Relaxed surfaces of Rb2NiTeO6 (P-3m1)

Miller indices refer to the conventional cell with roughly a = 6.0 Å, c = 5.1 Å. A slab's termination, or an adsorbate's site, needn't be the most stable one. Unless it was free, the lattice is the bulk crystal's, which may come from another functional.

A (10-10) slab (3 Ni, 18 O, 6 Rb and 3 Te atoms), relaxed in r2SCAN+U:
30
Lattice="5.0722 0 0 0 6.127 0 0 0 30.0498" pbc="T T F"
Rb 4.215 3.064 8.124
O 3.822 0 8.264
O 1.223 1.263 8.996
O 1.223 4.864 8.996
Te 2.514 0 9.688
Ni 5.055 0 9.702
O 3.817 1.248 10.422
O 3.817 4.879 10.422
O 1.231 0 11.146
Rb 0.944 3.064 11.513
Rb 4.156 0 13.238
O 3.833 3.064 13.582
O 1.239 1.815 14.305
O 1.239 4.312 14.305
Ni 0 3.064 15.025
Te 2.536 3.064 15.025
O 3.833 1.815 15.745
O 3.833 4.312 15.745
O 1.239 3.064 16.467
Rb 0.916 0 16.812
Rb 4.128 3.064 18.537
O 3.841 0 18.904
O 1.255 1.248 19.627
O 1.255 4.879 19.627
Ni 0.017 0 20.347
Te 2.558 0 20.362
O 3.849 1.263 21.054
O 3.849 4.864 21.054
O 1.251 0 21.786
Rb 0.857 3.064 21.926

A (11-21) slab (8 Ni, 48 O, 16 Rb and 8 Te atoms), relaxed in r2SCAN+U with the first 34 atoms held:
80
Lattice="7.9541 0 0 -1.7492 15.8117 0 0 0 26.3893" pbc="T T F"
O 0.608 4.643 11.243
O -0.267 12.549 11.243
Rb 5.012 0.26 11.412
Rb 4.138 8.166 11.412
O 3.15 3.334 11.455
O 2.275 11.24 11.455
Ni 2.36 5.01 11.883
Ni 1.485 12.915 11.883
O 1.57 6.685 12.312
O 0.695 14.59 12.312
Rb 0.582 1.853 12.355
Rb -0.293 9.759 12.355
O 4.112 5.376 12.524
O 3.237 13.282 12.524
O 5.766 2.927 12.797
O 4.891 10.833 12.797
Te 3.977 3.561 13.195
Te 3.102 11.467 13.195
O 2.188 4.196 13.593
O 1.314 12.102 13.593
O 3.842 1.747 13.865
O 2.968 9.652 13.865
Rb -0.582 5.27 14.034
Rb -1.457 13.176 14.034
O 6.384 0.438 14.078
O 5.51 8.344 14.078
Ni 5.594 2.113 14.506
Ni 4.72 10.019 14.506
O 4.804 3.788 14.934
O 3.93 11.694 14.934
Rb 2.942 6.863 14.978
Rb 2.067 14.768 14.978
O 7.346 2.48 15.146
O 6.471 10.386 15.146
Te 6.144 1.369 7.434
O 4.74 15.395 7.962
O -0.16 1.772 8.266
O 5.495 7.8 8.309
Ni -1.479 15.756 8.643
O 4.966 2.031 8.668
O 5.113 9.094 8.668
Rb 2.241 2.962 8.878
O -0.149 6.225 8.865
O -1.015 13.977 8.904
Rb 0.727 11.287 8.956
Ni 7.057 7.899 9.236
O 6.301 9.575 9.27
O 1.703 0.322 9.763
O 0.829 8.297 9.888
Rb 4.431 13.02 9.868
Rb 5.681 4.461 10.082
O 2.541 5.822 10.18
O 1.601 13.736 10.208
Te 0.748 6.473 10.555
Te -0.272 14.409 10.628
O 6.911 7.086 11.043
O 6.045 14.86 11.374
O 1.034 0.169 15.015
O 0.168 7.943 15.347
Te 7.351 0.619 15.761
Te 6.331 8.556 15.835
O 5.478 1.292 16.181
O 4.538 9.206 16.21
Rb 1.399 10.568 16.307
Rb 2.649 2.009 16.521
O 6.25 6.731 16.501
O 5.377 14.706 16.626
O 0.779 5.453 17.119
Ni 0.022 7.13 17.153
Rb 6.353 3.742 17.434
O 0.141 1.051 17.485
O -0.725 8.803 17.524
Rb 4.839 12.067 17.512
O 1.967 5.934 17.721
O 2.113 12.997 17.721
Ni -1.145 15.084 17.747
O 1.584 7.229 18.081
O -0.715 13.257 18.123
O 0.59 15.445 18.427
Te 0.935 13.659 18.955

A (02-21) slab (5 Ni, 30 O, 10 Rb and 5 Te atoms), relaxed in r2SCAN+U with the first 20 atoms held:
50
Lattice="6.127 0 0 3.0635 11.4483 0 0 0 27.3584" pbc="T T F"
Te 6.127 2.247 11.541
O 6.127 0.43 12.217
Rb 6.127 11.437 12.356
Ni 6.127 4.494 12.716
O 4.878 5.926 12.652
O 7.376 5.926 12.652
O 1.249 3.063 12.781
O 4.878 3.063 12.781
Rb 3.064 9 13.077
O 6.127 8.559 13.215
Te 6.127 6.742 13.892
O 6.127 4.924 14.568
Rb 3.064 4.483 14.707
O 4.878 10.421 15.003
O 7.376 10.421 15.003
O 4.878 7.557 15.132
O 7.376 7.557 15.132
Ni 6.127 8.989 15.067
Rb 6.127 2.046 15.428
O 3.064 1.605 15.566
O 4.327 8.31 8.022
O 7.927 8.31 8.022
O 2.357 5.257 8.067
O 3.77 5.257 8.067
Ni 3.064 6.918 8.127
Rb 3.064 0.095 8.461
O 3.064 11.049 8.494
Te 3.064 9.239 9.135
O 3.064 7.351 9.879
Rb 6.127 6.983 10.004
O 1.259 1.43 10.323
O 4.868 1.43 10.323
Ni 6.127 0.008 10.361
O 4.311 10.016 10.403
O 7.943 10.016 10.403
Rb 3.064 4.415 10.765
O 6.127 4.081 10.886
Te 6.127 11.331 16.264
Rb 3.064 9.206 16.842
O 6.127 9.403 16.878
Rb 6.127 6.495 17.488
O 1.8 0.407 17.645
O 4.327 0.407 17.645
O 3.064 5.549 17.765
Ni 3.064 1.66 18.241
O 1.753 3.007 18.773
O 4.374 3.007 18.773
Te 3.064 4.293 19.085
Rb 6.127 1.044 19.578
O 3.064 5.024 20.72

A (21-31) slab (12 Ni, 72 O, 24 Rb and 12 Te atoms), relaxed in r2SCAN+U with the first 46 atoms held:
120
Lattice="11.8511 0 0 5.5157 14.9214 0 0 0 27.0903" pbc="T T F"
O 2.636 1.632 11.559
O 5.394 9.092 11.559
Te 6.513 2.765 11.68
Te 9.27 10.226 11.68
O 10.389 3.899 11.801
O 13.147 11.359 11.801
O 8.268 1.973 11.904
O 11.026 9.433 11.904
O 5.402 1.268 12.217
O 8.16 8.729 12.217
Rb 11.049 0.917 12.327
Rb 13.806 8.378 12.327
Ni 8.683 3.687 12.613
Ni 11.441 11.148 12.613
Rb 6.318 6.456 12.899
Rb 9.076 13.917 12.899
O 11.965 6.105 13.009
O 14.722 13.566 13.009
O 9.098 5.401 13.322
O 11.856 12.862 13.322
O 6.977 3.475 13.424
O 9.735 10.936 13.424
Te 10.854 4.609 13.545
Te 13.612 12.069 13.545
O 2.88 5.742 13.666
O 5.638 13.203 13.666
O 12.61 3.816 13.769
O 15.368 11.277 13.769
O 9.744 3.112 14.082
O 12.502 10.572 14.082
Rb 3.539 2.761 14.192
Rb 6.297 10.221 14.192
Ni 13.025 5.53 14.478
Ni 15.783 12.991 14.478
Rb 7.902 0.839 14.764
Rb 10.66 8.3 14.764
O 1.697 0.488 14.874
O 4.455 7.949 14.874
O 13.44 7.245 15.187
O 16.198 14.705 15.187
O 11.319 5.319 15.289
O 14.077 12.779 15.289
Te 3.345 6.452 15.41
Te 6.103 13.913 15.41
O 4.464 0.125 15.531
O 7.222 7.585 15.531
Te 15.006 13.673 7.55
O 4.986 13.275 7.786
O 13.863 5.879 8.172
O 4.382 7.466 8.173
O 7.229 14.861 8.179
Ni 11.76 0.084 8.479
O 9.853 0.277 8.616
Rb 4.84 4.523 8.698
Rb 7.563 12.124 8.67
O 12.63 6.01 8.834
O 14.106 12.629 8.751
Ni 14.553 7.362 8.983
O 3.2 2.319 9.312
O 6.011 9.821 9.283
Rb 12.535 10.404 9.282
Rb 9.659 2.819 9.354
O 12.767 7.291 9.422
O 12.219 1.569 9.535
O 14.983 9.067 9.624
Te 4.917 8.317 9.825
Te 2.101 0.741 9.881
O 6.095 2.085 9.926
O 8.832 9.503 9.941
O 3.959 0.118 10.098
O 6.68 7.547 10.086
O 3.826 6.836 10.514
Rb 9.428 6.673 10.65
Rb 12.197 14.128 10.553
Ni 4.309 1.826 10.729
Ni 7.092 9.281 10.739
O 6.837 14.226 10.786
Rb 4.77 12.134 10.995
O 7.658 4.266 11.144
O 10.405 11.714 11.137
Rb 2.048 4.444 11.151
O 4.777 3.592 11.448
O 7.512 11.005 11.438
O 7.838 13.086 15.642
O 5.103 5.673 15.652
Rb 10.567 12.234 15.94
O 4.957 12.411 15.946
O 2.211 4.964 15.953
Rb 7.845 4.544 16.095
O 5.778 2.452 16.305
Ni 5.523 7.397 16.351
Rb 15.038 10.004 16.44
Ni 8.306 14.852 16.362
Rb 12.269 2.55 16.537
O 8.79 9.842 16.576
O 3.141 1.638 16.993
O 5.935 9.13 17.004
O 3.783 7.175 17.149
Te 4.998 1.015 17.209
O 6.52 14.592 17.164
Te 7.699 8.361 17.265
O 9.484 7.61 17.467
O 6.732 0.187 17.556
O 11.7 9.386 17.668
Rb 14.807 13.859 17.736
Rb 11.931 6.274 17.808
O 6.604 6.857 17.807
O 9.415 14.359 17.778
Ni 9.913 9.315 18.108
O 10.36 4.049 18.339
O 11.836 10.668 18.256
Rb 5.052 4.554 18.42
Rb 7.775 12.155 18.392
O 9.097 1.48 18.474
Ni 7.191 1.672 18.612
O 5.386 1.817 18.911
O 8.234 9.211 18.917
O 10.604 10.798 18.918
O 7.629 3.403 19.304
Te 9.46 3.005 19.54

A (21-31) slab (6 Ni, 36 O, 12 Rb and 6 Te atoms), relaxed in r2SCAN+U with the first 24 atoms held:
60
Lattice="7.9541 0 0 -4.109 11.116 0 0 0 26.969" pbc="T T F"
O 2.968 3.228 11.456
O 5.51 1.906 11.559
Te 3.102 5.15 11.68
O 0.695 8.393 11.801
O 3.237 7.072 11.904
O 4.891 4.627 12.217
Rb 3.263 10.045 12.327
Ni 1.485 6.866 12.613
Rb -0.293 3.688 12.899
O -1.921 9.106 13.009
O -0.267 6.661 13.322
O 2.275 5.34 13.424
Te -0.132 8.583 13.545
O 1.57 0.711 13.666
O 0.003 10.505 13.769
O 1.657 8.061 14.082
Rb 4.138 2.362 14.192
Ni -1.749 10.3 14.478
Rb 4.427 7.121 14.764
O 6.908 1.423 14.874
O -3.501 10.095 15.187
O -0.959 8.773 15.289
Te 0.743 0.9 15.41
O 6.289 4.144 15.531
Te -2.16 9.372 7.697
O 1.774 0.115 8.013
O -0.59 1.635 8.152
Rb 1.938 2.934 8.684
Ni 3.855 11.08 8.724
O -0.835 8.817 8.816
O 4.29 9.221 8.85
O 4.622 2.242 9.3
Rb 1.805 8.12 9.28
O 2.159 10.936 9.51
Te 6.439 1.728 9.828
O 3.907 4.987 9.937
O 6.496 3.661 10.108
O 0.19 1.251 10.567
Rb -1.561 6.551 10.568
Ni 4.744 3.427 10.742
Rb 3.042 0.241 10.951
O 1.302 5.695 11.152
O 0.891 2.816 15.65
Rb 0.871 5.699 15.931
O 2.536 0.349 15.963
Ni -0.894 2.63 16.357
Rb 1.31 10.646 16.44
O 3.654 4.783 16.528
O 5.314 2.414 17.02
O -0.063 1.053 17.158
Te 5.384 4.355 17.263
O 5.512 6.289 17.451
O 3.04 7.756 17.675
Rb -2.373 9.094 17.705
O -0.754 3.841 17.79
Ni 3.763 6.124 18.155
O 1.79 7.417 18.271
Rb 1.938 3.117 18.368
O 4.451 4.555 18.933
O 2.121 6.225 18.95

A (02-21) slab (10 Ni, 60 O, 20 Rb and 10 Te atoms), relaxed in r2SCAN+U:
100
Lattice="6.127 0 0 0 22.8966 0 0 0 27.6545" pbc="T T F"
Te 0 20.442 7.453
O 0 18.891 8.439
O 1.279 21.491 8.364
O 4.848 21.491 8.364
Ni 0 22.849 8.787
O 3.064 9.065 8.915
O 1.969 9.961 8.867
O 4.158 9.961 8.867
Rb 0 7.649 9.116
Ni 3.064 11.427 9.119
O 1.819 12.822 9.052
O 4.308 12.822 9.052
O 1.259 1.207 9.329
O 4.868 1.207 9.329
Rb 3.064 19.268 9.254
Rb 3.064 3.675 9.402
Rb 0 16.182 9.526
O 0 3.84 9.63
O 3.064 15.561 9.588
Te 3.064 13.718 10.221
Te 0 2.019 10.535
O 3.064 11.921 11.016
O 1.254 5.998 11.235
O 4.873 5.998 11.235
Rb 0 11.839 11.224
Ni 0 4.484 11.372
Ni 3.064 15.959 11.443
O 1.819 17.408 11.427
O 4.308 17.408 11.427
Rb 3.064 0.278 11.485
O 1.813 14.534 11.477
O 4.314 14.534 11.477
O 1.25 3.12 11.592
O 4.877 3.12 11.592
O 0 0.606 11.731
O 0 8.644 11.824
Rb 3.064 9.129 11.931
Rb 0 20.712 11.942
O 3.064 20.017 12.078
Te 0 6.772 12.483
Te 3.064 18.173 12.706
O 0 5.032 13.244
O 3.064 16.337 13.319
Rb 3.064 4.514 13.411
Rb 0 15.967 13.511
O 1.239 7.642 13.719
O 4.888 7.642 13.719
Ni 0 9.042 13.686
O 1.255 10.494 13.692
O 4.872 10.494 13.692
O 1.825 21.784 13.936
O 4.303 21.784 13.936
O 1.809 18.932 13.963
O 4.318 18.932 13.963
Ni 3.064 20.384 13.968
Rb 3.064 13.459 14.144
Rb 0 2.015 14.243
O 0 13.089 14.335
O 3.064 1.497 14.411
Te 0 11.253 14.949
Te 3.064 22.654 15.171
O 0 9.409 15.576
Rb 3.064 8.714 15.713
Rb 0 20.297 15.724
O 3.064 20.782 15.831
O 3.064 5.924 15.923
O 1.813 3.409 16.063
O 4.314 3.409 16.063
Rb 0 6.251 16.169
O 1.244 12.018 16.228
O 4.883 12.018 16.228
Ni 0 13.467 16.211
O 1.25 14.893 16.177
O 4.877 14.893 16.177
Ni 3.064 2.045 16.283
O 1.81 0.532 16.419
O 4.317 0.532 16.419
Rb 3.064 17.587 16.43
O 0 17.505 16.638
Te 3.064 4.51 17.12
Te 0 15.708 17.434
O 3.064 2.69 18.024
Rb 3.064 13.244 18.128
O 0 13.865 18.067
Rb 0 2.854 18.252
O 1.805 5.323 18.326
O 4.322 5.323 18.326
Rb 0 10.158 18.4
Ni 0 17.999 18.535
Rb 3.064 21.777 18.539
O 1.245 16.604 18.603
O 4.883 16.604 18.603
O 0 20.361 18.74
O 1.095 19.465 18.787
O 5.032 19.465 18.787
Ni 3.064 6.577 18.867
O 3.064 10.535 19.215
O 1.784 7.935 19.29
O 4.343 7.935 19.29
Te 3.064 8.984 20.201

A (11-22) slab (6 Ni, 36 O, 12 Rb and 6 Te atoms), relaxed in r2SCAN+U:
60
Lattice="7.9541 0 0 0 10.6123 0 0 0 27.5765" pbc="T T F"
O 1.064 4.373 7.697
O 1.042 5.734 7.746
Rb 2.186 9.008 8.489
Ni 2.324 5.226 8.811
Te 6.414 10.517 8.808
O 4.013 4.426 8.992
O 4.663 9.952 9.057
O 0.545 0.718 9.195
O 3.112 6.679 9.7
O 7.369 9.194 9.872
Rb 3.253 1.691 10.106
Rb 7.479 3.45 10.209
O 6.419 0.8 10.549
O 2.166 4.545 10.548
Te 3.996 5.287 10.727
Ni 0.157 0.032 10.823
O 5.786 5.972 10.939
O 1.877 9.85 11.144
O 4.769 3.833 11.758
Rb 0.703 7.123 11.755
O 0.91 1.457 11.875
Rb 5.042 8.87 11.969
O 3.819 6.029 12.502
Ni 5.572 5.284 12.709
O 7.824 9.901 12.702
O 7.311 4.558 12.883
Te 1.632 10.603 12.903
O 3.442 0.71 13.118
Rb 6.205 1.739 13.512
O 6.359 6.732 13.633
O 2.47 9.186 13.943
Rb 2.624 3.567 14.065
O 5.386 4.596 14.459
O 1.518 0.748 14.694
Te 7.197 5.315 14.674
Ni 3.257 0.022 14.868
O 1.005 6.017 14.874
O 5.009 9.89 15.074
Rb 3.787 7.049 15.608
O 7.919 3.849 15.701
O 4.06 1.474 15.819
Rb 0.171 8.796 15.822
O 6.951 6.068 16.432
O 3.043 9.946 16.637
Te 4.833 0.019 16.849
Ni 0.718 5.274 16.753
O 6.663 0.761 17.029
O 2.41 4.507 17.028
Rb 1.35 1.856 17.367
Rb 5.576 3.615 17.471
O 1.46 6.724 17.704
O 5.716 9.24 17.876
O 0.33 4.588 18.381
O 4.165 5.966 18.519
O 4.815 0.88 18.584
Ni 6.505 0.081 18.765
Te 2.414 5.401 18.769
Rb 6.643 6.911 19.088
O 7.787 10.184 19.831
O 7.764 0.933 19.879

A (01-12) slab (5 Ni, 30 O, 10 Rb and 5 Te atoms), relaxed in r2SCAN+U:
50
Lattice="6.127 0 0 0 11.7622 0 0 0 26.6666" pbc="T T F"
O 2.376 3.5 7.666
O 3.751 3.5 7.666
O 0 8.926 8.393
Te 0 10.771 8.605
Rb 3.064 8.517 8.727
Ni 3.064 4.767 8.777
O 0 1.05 9.388
Rb 3.064 1.324 9.628
O 1.81 5.933 9.594
O 4.317 5.933 9.594
O 1.266 10.772 10.085
O 4.861 10.772 10.085
O 3.064 3.98 10.543
Rb 0 3.721 10.557
Ni 0 0.145 10.962
Te 3.064 5.862 11.059
O 3.064 7.739 11.587
Rb 0 8.239 11.622
O 1.254 1.262 11.861
O 4.873 1.262 11.861
O 1.814 5.785 12.538
O 4.313 5.785 12.538
Rb 3.064 10.643 12.654
O 0 11.025 12.725
Te 0 1.094 13.333
Ni 3.064 6.975 13.333
O 0 2.924 13.942
Rb 3.064 3.307 14.012
O 1.814 8.164 14.128
O 4.313 8.164 14.128
O 1.254 0.926 14.805
O 4.873 0.926 14.805
Rb 0 5.711 15.044
O 3.064 6.211 15.079
Te 3.064 8.088 15.607
Ni 0 2.043 15.704
O 3.064 9.97 16.123
Rb 0 10.229 16.11
O 1.266 3.177 16.582
O 4.861 3.177 16.582
Rb 3.064 0.863 17.039
O 1.81 8.017 17.073
O 4.317 8.017 17.073
O 0 1.137 17.279
Rb 3.064 5.432 17.94
Ni 3.064 9.183 17.889
Te 0 3.178 18.062
O 0 5.023 18.274
O 2.376 10.449 19.001
O 3.751 10.449 19.001

A (01-11) slab (3 Ni, 18 O, 6 Rb and 3 Te atoms), relaxed in r2SCAN+U with the first 10 atoms held:
30
Lattice="6.127 0 0 3.0635 7.3405 0 0 0 25.5223" pbc="T T F"
O 4.312 5.963 11.617
O 7.942 5.963 11.617
Ni 0 0 12.014
O 1.249 1.377 12.411
O 4.878 1.377 12.411
Te 6.127 1.752 13.847
O 6.127 3.691 13.789
Rb 3.064 4.153 13.799
Rb 6.127 6.693 13.896
O 3.064 7.154 13.906
O 2.362 2.235 7.825
O 3.765 2.235 7.825
Ni 3.064 3.784 8.435
O 4.332 5.131 8.813
O 7.922 5.131 8.813
Rb 3.064 0.477 10.031
O 6.127 0.209 10.135
Rb 6.127 3.192 10.219
O 3.064 3.598 10.241
Te 3.064 5.618 10.165
O 1.256 2.052 15.282
O 4.871 2.052 15.282
Ni 6.127 3.387 15.81
O 4.864 4.717 16.325
O 7.39 4.717 16.325
Rb 3.064 7.278 16.892
Rb 3.064 2.464 17.366
O 6.127 7.004 17.392
O 6.127 2.956 17.577
Te 6.127 5.165 17.739
